Relaxed surfaces of LiBa3SiTe4I3 (P63)

Miller indices refer to the conventional cell with roughly a = 12.2 Å, c = 6.8 Å. A slab's termination, or an adsorbate's site, needn't be the most stable one. Unless it was free, the lattice is the bulk crystal's, which may come from another functional.

A (20-21) slab (18 Ba, 18 I, 6 Li, 6 Si and 24 Te atoms), relaxed in r2SCAN with the first 24 atoms held:
72
Lattice="12.1494 0 0 6.0747 17.9791 0 0 0 28.0141" pbc="T T F"
I 3.831 8.035 12.166
Li 6.075 9.921 12.411
I 16.319 12.392 12.356
I 7.98 7.692 12.64
Te 7.917 0.799 12.654
I 8.318 12.05 12.831
Te 3.873 0.434 13.159
Ba 14.989 15.604 13.397
Si 12.149 5.666 13.665
Te 2.202 4.44 13.836
I 6.412 15.877 13.755
Ba 9.88 15.026 14.197
Ba 0.57 1.48 14.282
Te 10.307 4.076 14.342
Si 6.075 0.658 14.376
Ba 5.505 5.836 14.475
Li 6.075 12.877 14.544
Ba 14.419 10.269 14.56
Te 12.149 7.705 15.137
Ba 9.31 9.691 15.361
I 5.737 10.118 15.507
Te 11.79 12.219 15.515
Te 12.509 16.546 15.747
Te 6.075 2.697 15.848
I 3.948 2.342 8.02
I 3.597 6.808 8.157
Li 6.298 3.753 8.27
I 8.141 1.784 8.447
I 8.151 6.188 8.492
Te 13.975 12.944 8.453
Te 9.941 12.309 8.815
I 6.303 10.06 9.41
Ba 14.916 9.942 9.479
Te 8.396 16.49 9.526
Li 5.825 6.977 9.86
Te 16.462 15.986 9.905
Ba 9.72 9.082 10.015
Ba 6.835 13.497 10.03
Ba 5.602 0.024 10.137
Si 12.105 12.675 10.062
Si 6.246 17.411 10.08
Ba 2.411 4.341 10.364
Te 12.151 1.76 10.826
Ba 9.229 3.803 11.038
Te 11.784 6.252 11.207
I 5.759 4.304 11.276
Te 12.064 14.756 11.542
Te 12.346 10.611 11.58
I 15.964 13.952 16.441
I 10.21 0.384 16.651
Te 7.919 6.769 16.843
Li 6.037 15.711 16.858
I 7.955 13.544 17.005
I 2.295 0.077 17.063
Te 3.912 6.244 17.53
Ba 8.91 3.638 17.623
Si 12.16 11.586 17.945
Te 14.366 10.312 18.074
Ba 12.807 7.329 18.443
Li 12.204 0.704 18.566
Te 10.418 9.936 18.648
Ba 5.354 11.513 18.628
Ba 4.149 2.862 18.697
Si 6.156 6.694 18.704
Ba 14.226 16.311 18.743
I 12.41 3.548 18.853
Ba 9.702 15.755 19.32
Te 12.302 13.566 19.499
I 5.812 16.092 19.77
Te 5.727 0.152 20.062
Te 6.714 4.647 20.053
Te 6.149 8.701 20.14
